Relaxed structures from a DFT study of Tl on Al's site at the antiphase boundary on (110) in AlAs (F-43m)

They can include metastable forms and reference structures, such as a clean host or a free molecule. Learned potentials proposed many of the starting structures, and made any amorphous part.

A guest at one site (Al107As108Tl), relaxed in r2SCAN:
216
Lattice="0 11.3577 0 -12.0466 0 0 0 0 36.3408" pbc="T T T"
Al -10.039 3.057 0.902
Al -6.023 3.058 0.902
Al -2.008 3.057 0.902
As -8.031 4.475 0.887
As -4.015 4.475 0.887
As 0 4.474 0.885
Al -10.039 8.737 0.902
Al -6.023 8.736 0.903
Al -2.008 8.737 0.902
As -8.031 10.154 0.887
As -4.016 10.154 0.887
As 0 10.154 0.887
Al -8.031 0.22 2.883
Al -4.016 0.22 2.883
Al 0 0.221 2.883
As -10.038 1.636 2.919
As -6.023 1.637 2.92
As -2.008 1.636 2.919
Al -8.031 5.899 2.884
Al -4.015 5.899 2.884
Al 0 5.899 2.879
As -10.039 7.315 2.919
As -6.023 7.314 2.92
As -2.008 7.315 2.919
Al -10.039 3.078 4.922
Al -6.023 3.08 4.922
Al -2.008 3.078 4.922
As -8.032 4.483 4.875
As -4.015 4.483 4.875
As 0 4.482 4.866
Al -10.039 8.759 4.921
Al -6.023 8.757 4.922
Al -2.008 8.759 4.921
As -8.03 10.162 4.872
As -4.016 10.162 4.872
As 0 10.162 4.873
As -10.038 1.541 6.882
As -6.023 1.546 6.883
As -2.009 1.541 6.882
As -10.039 7.226 6.881
As -6.023 7.223 6.883
As -2.008 7.226 6.881
Al -8.029 0.084 6.974
Al -4.018 0.084 6.974
Al 0 0.083 6.975
Al -8.032 5.766 6.975
Al -4.014 5.766 6.975
Al 0 5.766 6.962
Al 0 4.172 8.931
As -10.04 2.715 9.043
As -6.023 2.724 9.043
As -2.008 2.715 9.043
Al -8.035 4.177 8.954
Al -4.012 4.177 8.954
As -10.038 8.397 9.045
As -6.024 8.391 9.048
As -2.01 8.397 9.045
Al -8.028 9.855 8.954
Al -4.019 9.855 8.954
Al 0 9.855 8.957
Al -10.038 1.184 11.009
Al -6.024 1.195 11.005
Al -2.009 1.184 11.009
As 0 5.456 11.024
Al -6.024 6.847 11.004
Al -10.038 6.86 11.004
Al -2.009 6.86 11.004
As -8.035 5.449 11.06
As -4.013 5.449 11.06
As -8.025 11.144 11.051
As -4.022 11.144 11.051
As 0 11.14 11.057
As -10.039 2.62 13.02
As -6.024 2.623 13.021
As -2.008 2.62 13.02
Al 0 4.039 13.008
As -10.027 8.323 12.993
As -6.024 8.282 13.006
As -2.02 8.323 12.993
Al -8.013 9.717 13.031
Al -4.034 9.717 13.031
Al 0 9.723 13.047
Al -8.032 4.039 13.056
Al -4.015 4.039 13.056
As 0 5.573 14.899
Al -10.018 1.166 15.017
Al -6.023 1.197 15.038
Al -2.029 1.166 15.017
Al -10.016 6.916 15.015
Al -6.024 6.875 15.038
Al -2.031 6.917 15.015
As -8.013 11.113 15.041
As -4.034 11.113 15.041
As -8.035 5.461 15.056
As -4.012 5.461 15.056
As 0 11.136 15.055
As -9.894 2.505 17.06
As -2.153 2.505 17.06
As -6.024 2.612 17.06
Al -8.007 4.042 17.06
Al -4.04 4.043 17.06
Tl -0.001 4.045 17.059
As -10.039 8.298 17.06
As -6.024 8.288 17.06
As -2.008 8.298 17.06
Al -8.027 9.713 17.06
Al -4.02 9.713 17.06
Al 0 9.719 17.06
Al -10.018 1.166 19.102
Al -6.023 1.197 19.081
Al -2.029 1.166 19.102
As -8.036 5.461 19.064
As -4.012 5.461 19.064
Al -10.017 6.916 19.104
Al -6.024 6.875 19.081
Al -2.031 6.916 19.104
As -8.013 11.113 19.078
As -4.034 11.113 19.078
As 0 11.136 19.065
As 0 5.572 19.22
As -10.039 2.62 21.1
As -6.024 2.623 21.098
As -2.008 2.62 21.1
Al -8.032 4.038 21.064
Al -4.015 4.039 21.064
Al 0 4.039 21.111
As -10.027 8.323 21.126
As -6.024 8.282 21.113
As -2.02 8.323 21.126
Al -8.013 9.717 21.088
Al -4.034 9.717 21.088
Al 0 9.724 21.072
Al -10.038 1.184 23.111
Al -6.024 1.195 23.114
Al -2.01 1.184 23.111
As -8.035 5.449 23.06
As -4.013 5.449 23.06
As 0 5.456 23.096
Al -6.024 6.847 23.116
Al -10.038 6.86 23.116
Al -2.009 6.86 23.116
As -8.025 11.144 23.069
As -4.022 11.144 23.069
As 0 11.14 23.063
As -10.04 2.715 25.076
As -6.024 2.724 25.077
As -2.008 2.715 25.076
As -10.038 8.397 25.075
As -6.024 8.391 25.071
As -2.01 8.397 25.075
Al -8.035 4.177 25.166
Al -4.012 4.177 25.166
Al 0 4.172 25.188
Al -8.028 9.855 25.166
Al -4.019 9.855 25.165
Al 0 9.855 25.162
Al -8.029 0.084 27.146
Al -4.018 0.084 27.146
Al 0 0.083 27.144
Al -8.032 5.766 27.145
Al -4.014 5.766 27.145
As -10.038 1.541 27.238
As -6.023 1.546 27.236
As -2.009 1.541 27.238
Al 0 5.766 27.157
As -10.039 7.226 27.238
As -6.023 7.223 27.237
As -2.008 7.226 27.238
Al -10.039 3.078 29.198
Al -6.023 3.08 29.197
Al -2.008 3.078 29.198
As -8.032 4.483 29.245
As -4.015 4.483 29.245
Al -10.039 8.759 29.199
Al -6.023 8.757 29.198
Al -2.008 8.759 29.199
As -8.03 10.162 29.247
As -4.016 10.162 29.247
As 0 10.162 29.246
As 0 4.482 29.254
Al -8.031 0.22 31.237
Al -4.016 0.22 31.237
Al 0 0.221 31.236
As -10.039 1.636 31.201
As -6.023 1.637 31.2
As -2.008 1.636 31.201
Al -8.031 5.899 31.236
Al -4.015 5.899 31.236
Al 0 5.899 31.24
As -10.039 7.315 31.201
As -6.023 7.314 31.2
As -2.008 7.315 31.201
Al -10.039 3.057 33.217
Al -6.023 3.058 33.217
Al -2.008 3.057 33.217
As -8.031 4.475 33.232
As -4.015 4.475 33.232
As 0 4.474 33.234
Al -10.039 8.737 33.217
Al -6.023 8.736 33.217
Al -2.008 8.737 33.217
As -8.031 10.154 33.232
As -4.016 10.154 33.232
As 0 10.154 33.232
Al -8.031 0.217 35.23
Al -4.016 0.217 35.23
Al 0 0.217 35.23
As -10.039 1.637 35.23
As -6.023 1.638 35.23
As -2.008 1.637 35.23
Al -8.031 5.896 35.23
Al -4.015 5.896 35.23
Al 0 5.897 35.23
As -10.039 7.316 35.23
As -6.023 7.316 35.23
As -2.008 7.316 35.23
